Relaxed structures from a DFT study of the asymmetric 33.6° grain boundary (-2 -13 5)/(-3 -3 2) (Σ33) in CsCl-type RhAl

They can include metastable forms and reference structures, such as a clean host or a free molecule. Learned potentials proposed many of the starting structures, and made any amorphous part.

A form of the boundary (155 Al and 155 Rh atoms), relaxed in r2SCAN:
310
Lattice="9.8787 0 0.0031 0 12.6369 -0.003 2.6409 -0.7014 33.7218" pbc="T T T"
Al 2.691 8.771 0.1
Rh 7.626 8.774 0.086
Rh 3.145 1.049 0.31
Al 8.087 1.049 0.332
Al 3.596 5.971 0.537
Rh 8.538 5.968 0.524
Rh 4.041 10.886 0.739
Al 8.978 10.887 0.73
Al 4.5 3.165 0.959
Rh 9.446 3.165 0.978
Rh 4.935 8.073 1.14
Al 9.879 8.078 1.164
Rh 0.457 0.354 1.373
Al 5.396 0.351 1.392
Al 0.918 5.264 1.603
Rh 5.843 5.277 1.588
Rh 1.349 10.185 1.77
Al 6.284 10.19 1.805
Al 1.814 2.463 2.037
Rh 6.76 2.466 2.003
Rh 2.258 7.38 2.212
Al 7.184 7.373 2.227
Rh 7.646 12.293 2.444
Al 2.708 12.288 2.46
Rh 3.157 4.586 2.659
Al 8.106 4.594 2.658
Rh 8.524 9.49 2.802
Al 3.599 9.494 2.869
Rh 4.057 1.769 3.031
Al 9.006 1.762 3.112
Al 4.503 6.696 3.333
Rh 9.47 6.66 3.253
Rh 4.951 11.585 3.495
Al 9.902 11.592 3.5
Al 5.425 3.897 3.697
Rh 0.495 3.878 3.755
Al 0.927 8.804 3.915
Rh 5.838 8.801 3.892
Rh 1.368 1.061 4.116
Al 6.312 1.076 4.135
Rh 6.756 5.973 4.316
Al 1.832 5.997 4.408
Rh 2.274 10.895 4.575
Al 7.157 10.901 4.681
Al 2.745 3.198 4.798
Rh 7.701 3.221 4.75
Al 8.129 8.063 4.845
Rh 3.175 8.151 5
Al 3.568 0.358 5.224
Rh 8.582 0.366 5.187
Rh 4.114 5.294 5.408
Al 9.073 5.225 5.498
Rh 9.412 10.185 5.477
Rh 4.991 2.546 5.696
Al 4.506 10.233 5.76
Al 9.981 2.486 5.954
Rh 0.491 7.444 6.007
Al 5.462 7.58 6.112
Rh 5.728 12.422 6.194
Al 0.986 12.283 6.33
Al 6.378 4.489 6.646
Rh 1.464 4.556 6.599
Al 7.308 1.854 6.745
Rh 2.416 1.789 6.801
Rh 7.705 6.677 6.892
Al 1.778 9.534 6.867
Al 2.763 6.668 6.957
Al 7.668 9.239 7.1
Al 7.721 11.993 7.573
Rh 9.537 1.071 7.901
Rh 8.642 3.888 7.866
Al 3.825 3.811 8.027
Rh 5.115 6.076 8.054
Al 10.046 6.064 8.059
Rh 5.548 10.23 8.054
Rh 9.81 10.784 8.09
Rh 5.316 1.735 8.197
Al 3.999 12.283 8.35
Al 4.09 8.291 8.647
Rh 9.016 8.157 8.838
Rh 2.547 5.864 9.25
Al 7.524 5.959 9.233
Rh 2.657 10.234 9.241
Al 7.6 1.791 9.327
Al 1.108 3.709 9.283
Rh 2.655 1.75 9.384
Al 7.667 10.187 9.485
Al 1.224 12.33 9.61
Rh 6.214 3.89 9.824
Al 1.394 8.108 9.761
Rh 6.249 8.078 9.943
Rh 6.281 12.296 9.953
Al 4.854 5.94 10.508
Rh 9.841 5.907 10.536
Al 4.891 10.22 10.501
Al 4.876 1.761 10.572
Rh 9.869 1.801 10.567
Rh 9.914 10.147 10.679
Al 8.488 3.861 11.004
Al 8.562 12.305 11.049
Rh 3.536 3.859 11.161
Rh 3.545 8.049 11.166
Al 8.525 8.046 11.206
Rh 3.534 12.28 11.177
Al 2.195 1.762 11.798
Rh 7.162 1.77 11.808
Al 2.194 5.937 11.762
Rh 7.155 5.955 11.789
Al 2.247 10.184 11.775
Rh 7.154 10.189 11.875
Al 5.784 3.863 12.341
Rh 10.729 3.87 12.427
Al 5.81 8.067 12.397
Al 5.795 12.291 12.4
Rh 10.746 12.283 12.445
Rh 10.774 8.048 12.477
Al 9.409 1.76 13.033
Al 9.404 5.952 13.045
Rh 4.468 1.751 13.085
Rh 4.466 5.972 13.066
Rh 4.468 10.166 13.077
Al 9.416 10.179 13.089
Al 3.105 3.862 13.641
Rh 8.038 3.862 13.679
Al 3.122 8.064 13.692
Rh 8.054 8.064 13.716
Al 3.113 12.282 13.666
Rh 8.05 12.292 13.7
Rh 1.776 1.755 14.336
Al 6.712 1.757 14.314
Rh 1.781 5.959 14.342
Al 6.707 5.958 14.311
Rh 1.787 10.176 14.35
Al 6.71 10.18 14.351
Rh 5.356 3.862 14.949
Al 10.3 3.859 14.918
Al 10.305 12.286 14.939
Rh 5.368 8.068 14.973
Al 10.313 8.064 14.962
Rh 5.36 12.281 14.969
Al 4.015 1.754 15.59
Rh 8.959 1.757 15.585
Al 4.018 5.962 15.591
Rh 8.956 5.964 15.592
Al 4.02 10.174 15.601
Rh 8.963 10.173 15.604
Rh 2.669 3.858 16.221
Al 7.608 3.86 16.204
Rh 2.678 8.067 16.245
Al 7.614 8.067 16.241
Rh 2.672 12.284 16.233
Al 7.615 12.285 16.217
Rh 6.263 1.753 16.849
Al 1.32 1.752 16.852
Al 1.326 5.964 16.86
Rh 6.265 5.964 16.86
Al 1.331 10.175 16.865
Rh 6.267 10.174 16.871
Al 4.915 -0.357 17.504
Rh 9.858 -0.357 17.488
Al 4.916 3.861 17.48
Rh 9.853 3.861 17.476
Al 4.922 8.068 17.517
Rh 9.861 8.069 17.5
Rh 3.567 1.754 18.117
Al 8.51 1.753 18.12
Rh 3.574 5.964 18.129
Al 8.512 5.966 18.13
Rh 3.571 10.171 18.135
Al 8.516 10.173 18.131
Rh 7.163 3.86 18.748
Al 2.225 -0.359 18.782
Rh 7.17 -0.353 18.752
Al 2.218 3.863 18.759
Al 2.23 8.068 18.802
Rh 7.174 8.065 18.772
Al 5.82 1.748 19.37
Rh 10.743 1.751 19.371
Al 5.823 5.97 19.41
Rh 10.749 5.968 19.379
Al 5.818 10.171 19.407
Rh 10.754 10.172 19.385
Rh 4.48 -0.364 20.021
Rh 4.476 3.864 20.005
Al 9.408 3.863 20.029
Rh 4.492 8.066 20.042
Al 9.417 -0.354 20.055
Al 9.425 8.065 20.08
Al 3.114 1.748 20.632
Rh 8.062 1.762 20.644
Rh 8.062 10.177 20.636
Al 3.126 5.976 20.675
Rh 8.064 5.955 20.655
Al 3.121 10.168 20.688
Rh 1.756 3.88 21.244
Rh 1.784 -0.355 21.276
Al 6.736 -0.364 21.32
Al 6.72 3.861 21.324
Rh 1.801 8.057 21.294
Al 6.746 8.065 21.379
Rh 5.376 1.738 21.846
Al 10.283 1.744 21.946
Rh 5.375 5.973 21.932
Rh 5.368 10.158 21.913
Al 10.335 10.165 21.923
Al 10.337 5.99 21.959
Rh 8.996 -0.353 22.543
Al 4.005 3.882 22.515
Rh 8.986 3.878 22.555
Rh 8.995 8.069 22.56
Al 3.968 -0.377 22.672
Al 4.042 8.066 22.717
Rh 2.617 1.781 23.042
Al 7.654 10.167 23.149
Al 7.639 1.708 23.22
Rh 2.689 6.02 23.184
Al 7.676 5.988 23.213
Rh 2.661 10.127 23.154
Rh 6.249 -0.368 23.768
Rh 6.281 3.849 23.777
Rh 6.316 8.038 23.897
Al 11.136 3.82 23.96
Al 11.306 -0.403 24.111
Al 4.864 1.74 24.236
Rh 9.875 10.178 24.337
Al 11.422 8.218 24.438
Al 4.93 10.136 24.394
Rh 9.873 1.693 24.48
Al 5.006 5.969 24.488
Rh 9.983 6.064 24.471
Rh 3.514 3.771 24.883
Al 8.441 3.637 25.074
Al 8.532 -0.356 25.371
Rh 7.214 10.192 25.524
Rh 2.72 1.144 25.631
Rh 6.982 1.697 25.666
Al 2.484 5.863 25.661
Rh 7.415 5.851 25.666
Al 8.705 8.117 25.694
Rh 2.993 10.856 25.82
Rh 3.888 8.04 25.855
Al 4.809 -0.066 26.148
Al 4.862 2.689 26.621
Rh 4.826 5.251 26.829
Al 9.767 5.259 26.763
Al 10.753 2.394 26.854
Rh 10.114 10.138 26.92
Al 5.222 10.073 26.975
Al 6.152 7.439 27.075
Rh 11.066 7.372 27.122
Al 11.544 -0.355 27.391
Rh 6.802 -0.494 27.527
Al 7.068 4.348 27.609
Rh 12.039 4.484 27.714
Al 2.549 9.442 27.767
Al 8.024 1.694 27.961
Rh 7.539 9.381 28.025
Rh 3.118 1.743 28.244
Al 3.458 6.702 28.223
Rh 8.416 6.634 28.313
Rh 3.948 11.562 28.534
Al 8.962 11.569 28.497
Rh 9.355 3.777 28.721
Al 4.401 3.865 28.876
Al 9.785 8.73 28.923
Al 5.374 1.026 29.04
Rh 4.829 8.707 28.971
Rh 10.256 1.032 29.146
Al 10.698 5.93 29.313
Rh 5.774 5.954 29.405
Al 6.218 10.852 29.586
Rh 11.162 10.867 29.605
Rh 6.692 3.127 29.828
Al 11.603 3.123 29.805
Al 7.105 8.031 30.024
Rh 12.035 8.049 29.965
Al 2.628 0.335 30.22
Rh 7.579 0.343 30.226
Al 8.027 5.231 30.388
Rh 3.06 5.267 30.468
Al 3.524 10.166 30.608
Rh 8.473 10.159 30.69
Rh 4.006 2.437 30.919
Al 8.931 2.434 30.851
Al 4.424 7.334 31.063
Rh 9.373 7.342 31.062
Rh 4.884 -0.365 31.277
Al 9.822 -0.36 31.261
Rh 10.272 4.548 31.508
Al 5.346 4.555 31.493
Rh 5.77 9.461 31.718
Al 10.716 9.465 31.684
Al 6.247 1.738 31.916
Rh 11.181 1.742 31.951
Rh 6.687 6.651 32.133
Al 11.613 6.663 32.118
Al 7.134 11.577 32.329
Rh 12.073 11.573 32.347
Al 2.651 3.849 32.557
Rh 7.595 3.855 32.581
Rh 3.084 8.762 32.742
Al 8.03 8.763 32.761
Al 3.552 1.04 32.991
Rh 8.489 1.041 32.982
Rh 3.993 5.96 33.197
Al 8.934 5.956 33.184
Al 4.443 10.878 33.388
Rh 9.385 10.879 33.411
Rh 4.904 3.154 33.635
Al 9.84 3.157 33.621

A form of the boundary (150 Al and 150 Rh atoms), relaxed in r2SCAN:
300
Lattice="9.8787 0 -0.0026 0 12.6369 -0.0093 3.5576 4.2571 32.6586" pbc="T T T"
Rh 2.695 2.463 0.117
Al 7.636 2.459 0.112
Al 3.144 7.374 0.316
Rh 8.083 7.374 0.323
Rh 3.59 12.288 0.526
Al 8.534 12.285 0.529
Rh 8.983 4.565 0.737
Al 4.046 4.565 0.753
Rh 4.496 9.474 0.937
Al 9.433 9.482 0.952
Al 4.943 1.763 1.164
Rh 9.886 1.762 1.176
Al 0.456 6.676 1.379
Rh 5.402 6.674 1.384
Rh 0.894 11.582 1.562
Al 5.842 11.587 1.593
Al 1.356 3.864 1.821
Rh 6.296 3.871 1.803
Rh 1.798 8.785 1.999
Al 6.754 8.776 2.021
Al 2.245 1.065 2.237
Rh 7.19 1.061 2.206
Rh 2.719 5.978 2.422
Al 7.65 5.976 2.457
Rh 8.096 10.888 2.63
Al 3.144 10.882 2.652
Rh 3.607 3.17 2.87
Al 8.547 3.164 2.89
Al 4.065 8.102 3.076
Rh 8.993 8.097 3.076
Rh 4.484 13.002 3.234
Al 9.437 13.005 3.3
Al 4.965 5.276 3.535
Rh 9.894 5.284 3.455
Rh 5.428 10.169 3.673
Al 0.462 10.206 3.754
Rh 0.912 2.461 3.924
Al 5.862 2.468 3.931
Al 1.384 7.409 4.116
Rh 6.332 7.39 4.173
Rh 1.798 12.309 4.317
Al 6.765 12.315 4.343
Rh 7.206 4.576 4.54
Al 2.271 4.589 4.559
Rh 2.715 9.481 4.736
Al 7.669 9.508 4.831
Rh 8.111 1.77 5.004
Al 3.114 1.779 5.108
Rh 3.66 6.734 5.172
Al 8.581 6.711 5.221
Al 4.089 11.572 5.27
Rh 9.014 11.661 5.424
Rh 4.543 3.88 5.613
Al 9.406 3.871 5.648
Rh 9.952 8.806 5.83
Rh 5.368 1.058 5.907
Al 5.034 8.735 5.922
Rh 0.951 6.061 6.116
Al 10.346 1.108 6.185
Al 5.942 5.999 6.379
Rh 6.33 10.954 6.43
Al 1.421 11.084 6.53
Rh 1.687 3.303 6.622
Al 6.825 3.164 6.754
Rh 7.303 8.068 7.026
Al 2.337 8 7.075
Rh 8.256 5.302 7.225
Al 3.267 5.369 7.169
Rh 3.666 10.187 7.314
Al 7.614 13.048 7.291
Al 8.603 10.18 7.382
Al 3.613 12.75 7.524
Al 3.685 2.872 7.992
Rh 5.494 4.588 8.329
Rh 4.604 7.405 8.299
Rh 1.505 1.115 8.481
Rh 5.774 1.667 8.513
Al 9.657 7.332 8.452
Rh 1.075 9.593 8.479
Al 6.008 9.582 8.486
Rh 1.273 5.263 8.619
Al 9.834 3.172 8.77
Al 9.926 11.81 9.069
Rh 4.974 11.677 9.259
Al 6.955 7.244 9.738
Rh 8.388 9.393 9.679
Al 3.483 9.481 9.659
Rh 8.496 13.756 9.665
Al 3.556 5.316 9.751
Rh 8.492 5.275 9.807
Al 3.626 13.709 9.907
Al 7.063 3.216 10.033
Al 7.231 11.631 10.186
Rh 2.173 7.414 10.252
Rh 2.24 3.182 10.372
Rh 2.208 11.601 10.367
Al 10.694 9.464 10.935
Al 10.729 13.742 10.925
Rh 5.825 5.324 10.988
Al 10.712 5.285 10.993
Rh 5.8 9.433 10.963
Rh 5.871 13.669 11.103
Al 4.446 7.386 11.429
Al 4.519 3.191 11.47
Rh 9.371 3.166 11.597
Rh 9.372 7.384 11.585
Al 4.484 11.569 11.628
Rh 9.383 11.573 11.591
Rh 3.119 5.294 12.23
Al 8.031 5.287 12.22
Rh 3.114 9.479 12.215
Al 8.032 9.461 12.192
Al 8.083 13.707 12.199
Rh 3.111 13.712 12.296
Al 1.753 3.178 12.818
Al 1.743 7.387 12.77
Rh 6.688 7.394 12.849
Al 1.77 11.589 12.821
Rh 6.704 3.17 12.863
Rh 6.733 11.571 12.9
Al 5.367 5.285 13.456
Rh 10.304 5.276 13.504
Al 5.365 9.475 13.476
Rh 10.304 9.495 13.493
Al 5.374 13.703 13.514
Rh 10.304 13.689 13.498
Rh 4.009 3.18 14.116
Al 8.949 3.169 14.083
Rh 3.998 7.386 14.099
Al 8.944 7.387 14.069
Rh 4.014 11.586 14.134
Al 8.959 11.586 14.117
Al 2.669 5.283 14.74
Al 2.668 9.48 14.744
Rh 7.611 5.281 14.754
Rh 7.619 9.482 14.771
Al 2.67 13.703 14.774
Rh 7.623 13.699 14.772
Al 6.26 7.386 15.348
Al 6.259 3.173 15.358
Rh 11.197 3.169 15.378
Rh 11.195 7.386 15.373
Al 6.273 11.586 15.384
Rh 11.206 11.59 15.39
Rh 4.914 5.284 16.001
Al 9.853 5.283 16.01
Rh 4.917 9.487 16.018
Al 9.859 9.483 16.031
Rh 4.922 13.696 16.024
Al 9.857 13.696 16.028
Al 3.571 3.174 16.635
Rh 8.506 3.174 16.638
Al 3.569 7.387 16.631
Rh 8.511 7.383 16.645
Al 3.575 11.587 16.652
Rh 8.514 11.586 16.662
Rh 2.222 5.279 17.272
Al 7.155 5.284 17.279
Rh 2.232 9.484 17.29
Al 7.168 9.484 17.315
Rh 2.231 13.701 17.284
Al 7.168 13.697 17.305
Rh 5.805 3.171 17.89
Al 10.758 3.167 17.889
Rh 5.808 7.388 17.892
Al 10.76 7.39 17.919
Rh 5.816 11.589 17.908
Al 10.759 11.587 17.923
Al 4.469 5.284 18.545
Rh 9.413 5.284 18.528
Rh 9.419 13.69 18.546
Al 4.484 9.482 18.594
Rh 9.43 9.484 18.563
Al 4.479 13.701 18.58
Al 8.054 3.167 19.149
Rh 3.124 3.181 19.165
Rh 3.124 7.375 19.17
Al 8.063 7.395 19.187
Rh 3.123 11.594 19.159
Al 8.061 11.585 19.207
Rh 6.695 5.299 19.763
Al 11.658 5.281 19.842
Rh 6.74 9.476 19.813
Rh 6.723 13.7 19.799
Al 11.675 13.691 19.845
Al 11.685 9.483 19.893
Rh 10.317 3.158 20.367
Rh 10.314 7.391 20.448
Al 5.396 11.583 20.442
Rh 10.309 11.576 20.432
Al 5.345 3.163 20.464
Al 5.396 7.409 20.47
Al 8.944 5.301 21.035
Rh 4.045 5.297 21.071
Rh 4.056 9.486 21.077
Rh 4.057 13.704 21.065
Al 8.981 9.484 21.234
Al 8.909 13.679 21.193
Rh 7.557 3.201 21.559
Al 2.699 3.128 21.738
Al 2.734 7.406 21.727
Rh 7.628 7.437 21.7
Rh 7.603 11.546 21.674
Al 2.716 11.585 21.67
Rh 11.22 5.269 22.296
Rh 11.188 13.688 22.29
Rh 11.254 9.456 22.411
Al 6.197 5.239 22.477
Al 6.364 13.654 22.63
Al 9.801 3.161 22.756
Al 6.473 9.626 22.925
Rh 4.936 11.595 22.855
Al 9.872 11.554 22.912
Rh 4.932 3.114 22.997
Al 9.945 7.389 23.004
Rh 5.04 7.477 22.983
Rh 8.454 5.193 23.404
Al 3.502 5.06 23.594
Al 3.593 13.698 23.893
Rh 12.155 11.607 24.043
Rh 7.654 15.203 24.149
Al 7.42 7.288 24.177
Rh 12.353 7.277 24.183
Al 3.77 9.538 24.211
Rh 11.923 15.755 24.182
Rh 7.934 12.282 24.334
Rh 8.824 9.465 24.364
Al 9.743 13.998 24.671
Al 9.815 4.12 25.138
Al 4.825 6.69 25.281
Rh 9.762 6.683 25.349
Al 5.814 3.822 25.372
Rh 5.171 11.568 25.438
Al 10.16 11.501 25.493
Rh 6.125 8.802 25.636
Al 11.091 8.87 25.587
Al 6.603 13.706 25.908
Rh 11.741 13.567 26.041
Al 12.007 5.785 26.133
Rh 7.098 5.916 26.232
Al 7.486 10.871 26.283
Rh 12.477 10.809 26.547
Al 3.082 15.762 26.477
Al 8.394 8.135 26.741
Rh 3.476 8.064 26.833
Rh 8.06 15.812 26.756
Al 4.022 12.999 27.014
Rh 8.885 12.99 27.05
Rh 4.414 5.209 27.239
Al 9.339 5.298 27.393
Al 4.847 10.159 27.442
Rh 9.768 10.136 27.491
Al 10.313 15.091 27.554
Rh 5.317 15.1 27.658
Al 5.759 7.362 27.831
Rh 10.713 7.389 27.927
Rh 6.222 12.294 28.122
Al 11.156 12.281 28.104
Al 6.663 4.555 28.32
Rh 11.63 4.56 28.346
Rh 7.096 9.48 28.489
Al 12.044 9.461 28.547
Al 7.566 14.402 28.732
Rh 12.516 14.409 28.739
Al 12.966 6.664 28.909
Rh 8 6.701 28.989
Al 8.463 11.594 29.127
Rh 3.534 11.586 29.207
Al 3.99 3.865 29.363
Rh 8.944 3.868 29.429
Rh 4.435 8.773 29.586
Al 9.363 8.768 29.587
Al 4.881 13.706 29.772
Rh 9.821 13.7 29.793
Rh 5.332 5.982 30.032
Al 10.284 5.988 30.011
Al 5.778 10.894 30.206
Rh 10.709 10.892 30.241
Al 11.183 15.804 30.426
Rh 6.238 15.809 30.456
Al 6.674 8.094 30.642
Rh 11.629 8.085 30.664
Al 12.072 13.006 30.842
Rh 7.132 12.999 30.86
Al 7.586 5.283 31.07
Rh 12.534 5.288 31.101
Rh 8.026 10.196 31.279
Al 12.972 10.194 31.283
Rh 3.542 15.108 31.486
Al 8.485 15.107 31.498
Al 3.995 7.388 31.711
Rh 8.932 7.396 31.726
Rh 4.445 12.305 31.925
Al 9.382 12.305 31.909
Al 4.894 4.585 32.134
Rh 9.838 4.582 32.137
Rh 5.344 9.496 32.34
Al 10.284 9.496 32.346
Rh 10.733 14.407 32.545
Al 5.792 14.411 32.55

A form of the boundary (144 Al and 144 Rh atoms), relaxed in r2SCAN:
288
Lattice="9.8787 0 0.0012 0 12.6369 -0.002 -4.7043 -4.7569 31.3426" pbc="T T T"
Rh 2.704 8.771 0.134
Al 7.639 8.768 0.116
Al 3.143 1.051 0.313
Rh 8.079 1.059 0.321
Rh 3.592 5.972 0.54
Al 8.531 5.974 0.528
Rh 8.988 10.879 0.739
Al 4.054 10.881 0.754
Rh 4.488 3.166 0.932
Al 9.427 3.175 0.942
Rh 0.013 8.07 1.163
Al 4.952 8.075 1.189
Al 0.455 0.348 1.379
Rh 5.397 0.355 1.378
Rh 0.904 5.283 1.601
Al 5.842 5.283 1.586
Al 1.369 10.183 1.817
Rh 6.294 10.182 1.802
Rh 1.788 2.47 1.973
Al 6.736 2.484 1.99
Rh 7.198 7.381 2.213
Al 2.258 7.381 2.275
Rh 2.722 -0.357 2.413
Al 7.653 -0.359 2.453
Rh 8.089 4.582 2.619
Al 3.147 4.574 2.671
Rh 3.621 9.484 2.901
Al 8.57 9.484 2.881
Rh 8.974 1.782 3.037
Al 4.03 1.78 3.058
Al -0.434 6.711 3.324
Rh 4.508 6.681 3.277
Rh 0.039 11.587 3.454
Al 4.96 11.547 3.566
Al 0.467 3.89 3.729
Rh 5.403 3.89 3.668
Rh 0.954 8.819 3.951
Al 5.908 8.827 3.973
Al 1.364 1.076 4.078
Rh 6.285 1.097 4.092
Rh 1.83 5.99 4.39
Al 6.78 5.996 4.371
Rh 7.249 10.903 4.509
Al 2.292 10.857 4.647
Rh 2.69 3.148 4.692
Al 7.613 3.187 4.785
Rh 8.186 8.137 4.998
Al 3.236 8.134 5.068
Rh 3.608 0.374 5.165
Al 8.545 0.426 5.15
Al 4.085 5.308 5.436
Rh 8.998 5.288 5.398
Rh 0.029 2.488 5.742
Al 4.943 2.46 5.796
Al -0.417 10.183 5.782
Rh 4.602 10.186 5.805
Rh 5.552 7.405 5.945
Al 0.562 7.429 6.031
Rh 0.88 -0.261 6.104
Al 5.867 -0.295 6.115
Rh 6.266 4.604 6.5
Al 1.301 4.874 6.779
Rh 7.115 1.728 6.925
Al 2.218 1.612 7.013
Rh 8.072 -0.936 7.137
Rh 3.041 6.827 7.147
Al 3.101 -1.007 7.2
Al 7.965 6.759 7.162
Rh 3.458 3.68 7.294
Al 8.463 3.708 7.292
Rh 6.972 9.087 7.697
Al 2.094 9.088 7.775
Al -0.496 0.798 8.428
Al 5.682 3.037 8.438
Al 5.551 7.045 8.378
Rh 0.816 11.124 8.448
Al 5.763 11.152 8.389
Rh 0.769 3.048 8.452
Rh 0.641 7.067 8.481
Rh 4.358 0.709 8.795
Al -0.65 9.17 8.797
Rh 4.289 9.185 8.967
Al -0.503 5.077 9.249
Rh 4.406 5.073 9.226
Al 3.019 2.876 9.625
Rh 8.002 2.88 9.623
Al 2.989 -1.353 9.746
Rh 7.993 -1.391 9.724
Al 2.956 7.079 9.668
Rh 7.926 7.1 9.697
Al 6.658 0.758 10.024
Rh 1.655 0.773 10.212
Al 6.65 5.01 10.224
Al 6.613 9.19 10.217
Rh 1.693 4.997 10.396
Rh 1.659 9.167 10.361
Al 0.337 -1.336 10.898
Rh 5.272 -1.319 10.885
Al 0.343 2.851 10.909
Rh 5.311 2.858 10.908
Al 0.31 7.112 10.975
Rh 5.283 7.137 10.98
Al 3.929 0.78 11.404
Rh -1.018 0.758 11.507
Al 3.922 9.2 11.505
Rh -1.048 4.984 11.634
Al 3.945 4.996 11.6
Rh -1.014 9.2 11.604
Al 7.527 2.855 12.144
Rh 2.587 -1.318 12.215
Al 7.523 -1.327 12.169
Rh 2.612 2.863 12.186
Rh 2.585 7.104 12.243
Al 7.51 7.113 12.206
Al 1.234 0.777 12.74
Rh 6.17 0.767 12.773
Al 1.243 4.986 12.824
Al 1.229 9.201 12.837
Rh 6.166 9.222 12.827
Rh 6.176 4.988 12.85
Al 4.833 -1.321 13.427
Rh -0.104 2.881 13.446
Al 4.84 2.873 13.433
Rh -0.097 -1.324 13.463
Rh -0.118 7.087 13.502
Al 4.831 7.104 13.473
Al -1.454 0.772 14.025
Rh 3.488 0.778 14.062
Al -1.463 4.99 14.123
Rh 3.483 4.987 14.112
Al -1.458 9.206 14.086
Rh 3.484 9.209 14.096
Al 2.138 -1.324 14.728
Rh 7.081 -1.328 14.712
Al 2.141 2.877 14.702
Rh 7.084 2.876 14.705
Al 2.138 7.097 14.751
Rh 7.072 7.106 14.752
Rh 0.794 0.78 15.329
Al 5.734 0.775 15.308
Rh 0.79 4.987 15.369
Al 5.732 4.994 15.361
Rh 0.788 9.2 15.37
Al 5.729 9.205 15.355
Al -0.551 -1.33 15.987
Rh 4.39 -1.325 15.972
Al -0.553 2.881 15.982
Rh 4.388 2.888 15.973
Al -0.555 7.1 16.035
Rh 4.385 7.095 16.013
Rh -1.894 0.769 16.59
Al 3.04 0.778 16.592
Rh -1.906 4.999 16.637
Al 3.037 4.998 16.641
Rh -1.903 9.203 16.631
Al 3.04 9.199 16.615
Rh 1.694 -1.334 17.246
Rh 1.695 2.888 17.231
Al 6.641 2.885 17.22
Al 6.636 -1.331 17.256
Rh 1.69 7.097 17.281
Al 6.632 7.103 17.317
Rh 5.296 0.788 17.841
Al 0.347 0.771 17.869
Al 0.338 5.002 17.91
Rh 5.282 4.994 17.896
Al 0.346 9.196 17.915
Rh 5.276 9.199 17.879
Rh -0.988 -1.347 18.515
Al 3.949 -1.326 18.506
Rh -0.998 2.887 18.492
Al 3.935 2.889 18.518
Rh -0.992 7.108 18.57
Al 3.945 7.098 18.603
Al -2.332 0.762 19.136
Rh 2.593 0.771 19.099
Rh 2.591 9.193 19.128
Al -2.349 5.02 19.198
Rh 2.566 5.012 19.156
Al -2.345 9.202 19.173
Rh 6.193 -1.325 19.739
Al 1.234 2.879 19.742
Rh 6.227 2.891 19.709
Al 1.256 -1.325 19.838
Rh 6.196 7.117 19.836
Al 1.249 7.095 19.938
Rh -0.105 0.738 20.363
Al 4.868 0.763 20.368
Rh -0.133 5.017 20.434
Al 4.835 5.024 20.434
Al 4.841 9.211 20.444
Rh -0.094 9.194 20.457
Rh 3.485 2.878 20.946
Rh 3.519 -1.292 20.982
Al -1.434 -1.315 21.125
Al -1.472 2.865 21.118
Rh 3.523 7.102 21.13
Al -1.479 7.117 21.318
Rh -2.748 0.775 21.646
Al 2.189 9.228 21.596
Rh -2.815 9.266 21.619
Al 2.223 0.796 21.674
Rh -2.824 4.995 21.719
Al 2.16 4.999 21.717
Rh 0.772 2.802 22.116
Al 5.681 2.798 22.093
Rh 0.889 -1.31 22.375
Al 5.828 -1.295 22.546
Rh 0.821 7.166 22.547
Rh 4.362 -3.249 22.894
Rh 4.538 0.808 22.861
Al -0.504 4.838 22.905
Rh 4.409 4.827 22.89
Al 5.674 7.077 22.914
Al -0.584 -3.277 22.954
Al -0.372 0.83 22.965
Rh -1.794 -1.212 23.645
Al 3.084 -1.213 23.568
Rh 1.72 4.195 24.049
Al -3.285 4.167 24.05
Al 2.078 8.881 24.143
Rh 2.137 1.048 24.196
Al -2.787 1.116 24.18
Rh -2.894 8.811 24.206
Al 2.96 6.263 24.33
Rh -1.937 6.147 24.417
Al 3.877 3.001 24.563
Rh -1.088 3.271 24.842
Rh 4.299 8.136 25.239
Al -0.688 8.17 25.228
Al 4.616 0.446 25.311
Rh -0.373 0.47 25.397
Rh 0.577 -2.311 25.538
Al 0.235 5.415 25.546
Al 5.595 -2.308 25.561
Rh 5.15 5.387 25.6
Rh -3.82 2.587 25.944
Al 1.093 2.567 25.906
Al -3.367 7.449 26.192
Rh 1.57 7.501 26.177
Rh -3.008 -0.262 26.344
Al 1.942 -0.259 26.274
Al -2.434 4.688 26.557
Rh 2.488 4.727 26.65
Al 2.886 -2.982 26.695
Rh -2.071 -3.028 26.834
Al -1.602 1.879 26.971
Rh 3.348 1.885 26.952
Rh -1.107 6.778 27.251
Al 3.814 6.799 27.265
Al -0.73 -0.952 27.369
Rh 4.224 -0.944 27.392
Al 4.711 3.984 27.613
Rh -0.225 3.985 27.674
Al 0.218 -3.672 27.776
Rh 5.139 -3.712 27.888
Al 5.612 1.163 28.018
Rh 0.67 1.194 28.066
Rh -3.796 6.093 28.305
Al 1.149 6.095 28.284
Rh 1.557 -1.609 28.441
Al -3.392 -1.609 28.462
Rh -2.911 3.293 28.724
Al 2.031 3.301 28.672
Al -2.475 8.234 28.89
Rh 2.457 8.232 28.93
Rh -2.02 0.493 29.129
Al 2.92 0.494 29.067
Al -1.558 5.391 29.352
Rh 3.39 5.405 29.37
Rh -1.115 -2.308 29.54
Al 3.81 -2.308 29.525
Rh 4.274 2.592 29.742
Al -0.664 2.592 29.757
Rh -0.219 7.52 29.964
Al 4.723 7.527 29.964
Al 0.226 -0.2 30.154
Rh 5.165 -0.195 30.179
Al -4.248 4.7 30.401
Rh 0.69 4.709 30.411
Rh -3.809 -3.004 30.604
Al 1.124 -3.006 30.588
Al -3.353 1.901 30.814
Rh 1.586 1.903 30.802
Rh -2.901 6.816 31.021
Al 2.035 6.824 31.03
Al -2.461 -0.893 31.227
Rh 2.475 -0.896 31.209
